Relaxed surfaces of Zr3TiO8 (I-42m)

Miller indices refer to the conventional cell with roughly a = 5.1 Å, c = 10.6 Å. A slab's termination, or an adsorbate's site, needn't be the most stable one. Unless it was free, the lattice is the bulk crystal's, which may come from another functional.

A (113) slab (72 O, 9 Ti and 27 Zr atoms), relaxed in r2SCAN with the first 44 atoms held:
108
Lattice="7.1297 0 0 3.5649 14.9606 0 0 0 27.2027" pbc="T T F"
Ti 3.565 6.206 11.523
Zr 7.13 6.206 11.523
O 5.652 11.263 11.595
O 8.608 11.263 11.595
O 7.13 8.412 11.665
O 3.565 4.404 11.947
Zr 5.347 9.309 12.147
Zr 8.912 9.309 12.147
O 7.13 4.121 12.224
O 1.98 6.875 12.207
O 5.149 6.875 12.207
O 7.13 0.093 12.486
O 2.087 2.508 12.841
O 5.043 2.508 12.841
Ti 3.565 12.412 12.77
Zr 7.13 12.412 12.77
O 7.13 14.618 12.912
O 3.565 10.611 13.194
Zr 1.782 0.555 13.393
Zr 5.347 0.555 13.393
O 7.13 10.327 13.471
O 5.149 13.081 13.454
O 9.11 13.081 13.454
O 7.13 6.299 13.732
Zr 3.565 3.658 14.016
Ti 7.13 3.658 14.016
O 2.087 8.714 14.087
O 5.043 8.714 14.087
O 3.565 5.864 14.158
O 7.13 1.856 14.44
Zr 1.782 6.761 14.639
Zr 5.347 6.761 14.639
O 3.565 1.573 14.717
O 1.584 4.327 14.7
O 5.545 4.327 14.7
O 7.13 12.505 14.978
Zr 3.565 9.864 15.263
Ti 7.13 9.864 15.263
O 5.043 14.92 15.334
O 9.217 14.92 15.334
O 3.565 12.07 15.404
O 7.13 8.062 15.686
Zr 5.347 12.967 15.886
Zr 8.912 12.967 15.886
O 7.13 5.451 7.523
O 3.565 5.295 7.62
O 1.99 7.946 7.955
O 5.139 7.946 7.955
Zr 1.79 5.964 8.316
Zr 5.34 5.964 8.316
O 7.13 11.457 8.743
O 3.565 11.023 8.94
Zr 3.565 8.804 9.051
Ti 7.13 8.799 9.167
O 5.087 13.916 9.195
O 9.173 13.916 9.195
O 7.13 7.041 9.582
Zr 5.377 11.935 9.652
Zr 8.883 11.935 9.652
O 3.565 6.758 9.773
O 5.602 9.522 9.83
O 8.657 9.522 9.83
O 3.565 2.523 9.986
O 7.13 2.15 10.214
O 1.494 4.955 10.18
O 5.636 4.955 10.18
Zr 3.565 14.839 10.265
Ti 7.13 14.944 10.418
O 7.13 13.168 10.762
Zr 1.814 3.058 10.885
Zr 5.316 3.058 10.885
O 3.565 12.815 10.979
O 2.019 0.672 11.058
O 5.111 0.672 11.058
O 3.565 8.887 11.222
O 3.565 7.735 15.959
O 5.555 10.49 15.981
O 8.705 10.49 15.981
O 3.565 3.748 16.195
Zr 7.13 1.108 16.472
O 1.5 6.162 16.539
O 5.629 6.162 16.539
Ti 3.565 1.192 16.573
O 7.13 3.299 16.606
Zr 1.754 4.248 17.096
Zr 5.376 4.248 17.096
O 7.13 14.368 17.104
O 1.966 1.883 17.247
O 5.164 1.883 17.247
O 3.565 9.889 17.375
O 3.565 14.145 17.386
Zr 7.13 7.207 17.715
O 5.628 12.271 17.734
O 8.632 12.271 17.734
Ti 3.565 7.201 17.781
O 7.13 9.396 17.9
O 3.565 5.352 18.124
O 7.13 5.216 18.339
Zr 5.351 10.35 18.293
Zr 8.908 10.35 18.293
O 1.999 7.948 18.466
O 5.131 7.948 18.466
Ti 3.565 13.238 19.139
Zr 7.13 13.177 19.103
O 3.565 11.347 19.353
O 7.13 11.268 19.584
O 5.209 13.755 19.796
O 9.05 13.755 19.796

A (217) slab (72 O, 9 Ti and 27 Zr atoms), relaxed in r2SCAN with the first 44 atoms held:
108
Lattice="9.5343 0 0 -1.3329 11.194 0 0 0 27.3128" pbc="T T F"
O 5.332 1.3 11.541
O 8.056 8.629 11.504
Zr 6.304 7.562 11.576
O 2.654 10.155 11.785
Zr 1.537 3.589 11.887
O 8.284 0.128 12.021
O 9.065 2.719 12.128
Zr 4.971 10.809 12.198
O 2.802 1.847 12.339
O 3.544 4.298 12.483
O 8.028 6.128 12.543
Ti 0.204 6.836 12.51
O 6.723 3.93 12.75
Zr 4.971 2.862 12.821
O 2.667 7.794 12.786
O 1.321 5.455 13.031
Zr -1.129 10.083 13.133
O 5.618 6.622 13.266
Zr 3.638 6.11 13.444
O 6.399 9.213 13.373
O 0.137 8.342 13.584
O 0.878 10.793 13.728
O 6.696 1.428 13.788
Ti 8.405 2.136 13.756
O 1.334 3.094 14.032
O 4.057 10.424 13.996
Zr 2.305 9.357 14.067
O -0.011 0.755 14.276
Zr 7.072 5.383 14.378
O 4.285 1.922 14.512
O 5.066 4.514 14.619
Zr 2.305 1.41 14.69
O 8.338 3.642 14.83
O -0.455 6.093 14.974
O 4.03 7.922 15.034
Ti 5.74 8.63 15.001
O 2.724 5.724 15.241
Zr 0.972 4.657 15.313
O 8.202 9.588 15.278
O 6.857 7.25 15.522
Zr 5.74 0.683 15.624
O 1.619 8.416 15.758
Zr -0.36 7.904 15.936
O 2.401 11.008 15.865
O 2.428 1.243 7.385
O 5.332 0.891 7.834
O 1.211 4.358 7.849
Zr 2.309 11.086 8.105
Zr 2.349 2.934 8.526
O 4.313 3.741 8.541
O -0.337 7.34 8.507
O 3.885 9.411 8.766
O 2.638 6.924 8.974
Zr 0.943 5.927 9.083
O 7.773 10.624 9.059
Ti 5.616 9.706 9.228
O 1.286 9.75 9.326
O 6.675 8.292 9.386
Zr 5.674 1.922 9.501
Zr -0.647 8.926 9.636
O 3.596 1.125 9.732
O 7.635 2.661 9.754
O 6.861 0.222 9.983
Ti 4.362 4.953 10.047
O 1.115 2.232 10.071
O 2.549 4.433 10.208
Zr 8.976 1.018 10.32
O 6.456 5.819 10.365
Zr 2.884 8.241 10.446
O 0.034 4.906 10.688
O 5.321 3.6 10.767
O 0.872 7.517 10.875
Zr 7.636 4.349 11.005
O 4.145 6.628 11.047
O 4.972 9.102 11.06
Ti 2.854 0.312 11.301
O -0.215 10.931 11.302
O 7.746 1.292 16.165
Ti 4.437 3.899 16.248
O 5.665 10.062 16.168
O 2.715 3.117 16.414
O 6.879 4.879 16.416
O 1.402 0.767 16.459
O 5.654 2.64 16.728
Zr 3.024 7.189 16.815
Zr 7.763 11.093 16.81
O 0.23 3.799 16.967
Zr 7.807 3.165 17.077
O 1.258 6.214 17.307
O 4.401 5.339 17.424
O 4.974 7.78 17.449
Ti 1.647 10.511 17.525
O 8.246 7.125 17.562
O 5.574 0.209 17.718
O 0.003 9.462 17.712
Zr 6.333 6.268 17.811
O 2.856 9.087 18.04
Zr 1.517 2.311 18.076
Zr 4.974 9.72 18.149
O 9.214 1.584 18.208
O 7.01 9.976 18.467
O 2.73 0.701 18.65
O 7.947 4.593 18.671
Ti 0.204 5.279 18.696
Zr 8.391 8.245 19.171
O 1.289 3.964 19.291
O 6.684 7.354 19.524
O 0.063 6.788 19.792

A (107) slab (64 O, 8 Ti and 24 Zr atoms), relaxed in r2SCAN with the first 40 atoms held:
96
Lattice="5.0415 0 0 -2.5207 18.4041 0 0 0 27.9322" pbc="T T F"
Zr 0 12.64 11.681
O 3.996 6.338 11.835
O 3.641 8.878 11.799
Zr 2.521 2.23 12.039
O 1.045 16.939 12.122
O 1.4 14.255 12.201
Ti 2.521 10.224 12.398
O 1.4 6.192 12.595
O 1.045 3.508 12.674
Zr 2.521 18.217 12.756
O -1.4 11.57 12.997
O -1.045 14.11 12.96
Zr 0 7.807 13.114
O 3.641 4.044 13.232
O 3.996 1.504 13.268
Zr 0 15.801 13.472
O 1.4 9.422 13.634
O 1.045 12.106 13.555
Ti 2.521 5.39 13.831
O 1.4 1.359 14.028
O -1.476 17.079 14.107
Zr 2.521 13.384 14.189
O 3.641 6.736 14.43
O -1.045 9.276 14.393
Zr 0 2.973 14.547
O 1.476 15.075 14.701
O 1.12 17.615 14.664
Zr 0 10.967 14.905
O 1.045 7.272 14.987
O 1.4 4.588 15.066
Ti 2.521 0.557 15.263
O -1.476 12.245 15.54
O -1.12 14.929 15.46
Zr 2.521 8.55 15.622
O 3.996 4.443 15.826
O 3.641 1.903 15.862
Zr 2.521 16.544 15.98
O 1.476 10.241 16.134
O 1.12 12.781 16.097
Zr 0 6.134 16.338
O 1.913 4.678 7.595
O 4.252 2.162 8.356
Ti 0.902 5.841 8.525
O 1.37 10.572 8.522
O 1.356 7.538 8.779
Zr 3.021 3.598 8.932
O -1.246 18.383 8.96
O -0.688 5.213 9.231
O 3.828 8.268 9.222
Zr 2.369 11.996 9.481
Ti 0.258 1.29 9.611
O 1.258 16.019 9.627
Zr 0.208 9.506 9.749
O 0.995 13.279 9.921
O 1.5 2.695 10.017
O 1.76 5.377 10.133
O -0.984 11.121 10.291
O -1.551 13.67 10.331
Zr 0 17.409 10.295
Zr 2.686 7.345 10.508
O 3.919 0.563 10.676
O 3.858 3.26 10.835
Ti 2.287 14.998 10.775
O 1.461 11.08 11.141
O 1.136 8.455 11.254
Zr 0.093 4.75 11.374
O -1.449 16.346 11.357
O 1.402 0.596 11.52
O -1.141 18.143 16.469
O 1.102 2.513 16.594
Ti -0.036 14.069 16.682
O 3.637 7.496 16.923
O -1.237 10.05 16.91
Zr 2.737 3.719 17.193
O 1.057 15.463 17.23
O 1.443 18.023 17.303
Zr 2.336 11.576 17.507
O 1.429 5.351 17.617
O 1.138 7.994 17.65
Zr 0.036 1.272 17.762
O -1.325 13.289 17.876
O -1.552 16.015 17.928
Ti -0.21 9.238 18.228
O 3.865 5.345 18.259
Zr -0.084 17.318 18.444
O 3.693 2.512 18.457
Zr 2.678 6.822 18.57
O 0.717 10.718 18.74
O 1.184 13.267 18.726
O 1.297 0.41 19.065
Zr 2.263 14.93 19.139
O 3.215 11.164 19.294
O 3.856 8.255 19.425
Zr -0.514 12.52 19.605
O 1.008 16.308 19.796
O -1.528 14.009 20.436

A (213) slab (48 O, 6 Ti and 18 Zr atoms), relaxed in r2SCAN with the first 30 atoms held:
72
Lattice="6.3301 0 0 2.0076 11.0928 0 0 0 26.8539" pbc="T T F"
O 0.956 0.106 11.287
Zr 7.487 7.81 11.314
O 6.513 9.607 11.502
O 2.639 5.887 11.583
O 5.113 7.476 11.781
Zr 4.322 9.528 11.787
O 4.849 2.084 11.964
Zr 5.48 0.154 12.26
O 0.956 4.13 12.395
Ti 2.315 1.872 12.734
O 3.106 0.202 12.832
O 2.416 9.237 12.845
Zr 5.48 3.591 13.207
O 7.286 6.98 13.18
O 4.506 5.388 13.396
O 0.632 1.668 13.476
O 3.106 3.257 13.674
Zr 2.315 5.309 13.68
O 4.849 8.958 13.857
Zr 5.48 7.028 14.154
O 7.286 11.004 14.289
Ti 2.315 8.746 14.627
O 6.739 5.018 14.738
O 3.106 7.075 14.726
O 5.279 2.761 15.073
Zr 5.48 10.464 15.1
O 2.498 1.168 15.289
O 6.962 8.541 15.37
Zr 0.307 1.09 15.574
O 3.106 10.13 15.567
O 1.981 7.656 7.324
O 5.249 9.209 7.571
Zr 6.477 7.638 8.147
O 2.704 10.687 8.086
Zr 3.21 8.758 8.43
O 3.128 1.289 8.529
Ti 5.976 10.713 8.789
O 4.551 6.956 8.933
O 7.196 9.024 9.249
Zr 1.126 0.958 9.432
O 6.505 2.87 9.378
O 3.005 4.211 9.352
O 5.175 0.666 9.837
O 7.033 6.361 9.82
O 4.631 10.237 9.834
Zr 4.329 2.723 9.952
Zr 1.295 4.384 10.346
O 3.002 8.303 10.479
Ti 4.275 6.22 10.65
O 2.388 2.335 10.926
O 5.112 4.554 10.872
O 2.741 4.655 15.751
Zr 3.56 2.756 16.205
O 5.231 6.895 16.186
Ti 6.559 4.599 16.575
O 4.815 0.821 16.698
Zr 3.456 6.18 16.818
O 5.314 9.703 16.943
O 0.923 2.865 16.97
O 4.817 4.526 17.209
O 2.557 7.956 17.371
O 1.006 0.322 17.464
O 1.095 5.917 17.492
Zr 6.637 8.071 17.505
O 3.284 2.309 18.148
Zr 3.716 9.478 18.091
Ti 4.595 0.364 18.541
O 7.406 9.764 18.553
Zr 1.471 1.611 18.742
O 4.971 7.965 18.679
O 2.726 0.009 19.304
O 5.817 1.328 19.436

A (103) slab (32 O, 4 Ti and 12 Zr atoms), relaxed in r2SCAN with the first 18 atoms held:
48
Lattice="5.0415 0 0 -2.5207 9.195 0 0 0 26.1089" pbc="T T F"
O 3.566 5.125 11.03
Zr 0 6.537 11.235
O -1.045 8.303 11.194
O 3.921 2.599 11.942
Zr 2.521 0.903 11.952
O 1.4 8.401 11.961
O 1.476 2.697 12.709
Zr 2.521 4.464 12.669
O 1.045 5.876 12.873
O -1.4 6.559 13.236
Ti 2.521 8.024 13.386
O 1.12 0.295 13.535
O 3.566 0.978 13.898
Zr 0 2.39 14.103
O -1.045 4.157 14.062
O 1.4 4.255 14.829
Zr 0 5.951 14.82
O 1.4 7.647 14.81
O 1.354 5.98 7.47
O 1.394 8.926 7.889
O 1.781 3.257 8.034
Ti 0.411 7.337 8.098
O -1.034 9.11 8.179
Zr 2.626 1.542 8.527
O -1.123 6.584 8.921
Zr 2.437 4.959 8.965
O 3.987 3.363 9.057
Zr -2.364 8.744 9.619
O 1.377 7.048 9.741
O 3.771 0.969 10.12
O 1.261 1.58 10.224
Ti -0.057 2.983 10.479
O 1.107 4.49 10.551
O -1.019 7.624 15.626
Zr 2.663 0.167 15.687
O 1.355 1.85 15.66
O 3.889 2.309 16.047
Ti 2.529 3.632 16.131
O -1.237 5.072 16.436
O 1.141 6.184 17.032
O 1.546 9.155 17.135
Zr 2.78 7.469 17.217
Zr 0.235 1.734 17.494
O 1.46 0.13 17.601
O 1.568 3.537 17.608
Zr -0.147 5.018 18.146
O -0.622 3.149 18.695
O -1.365 6.488 18.715
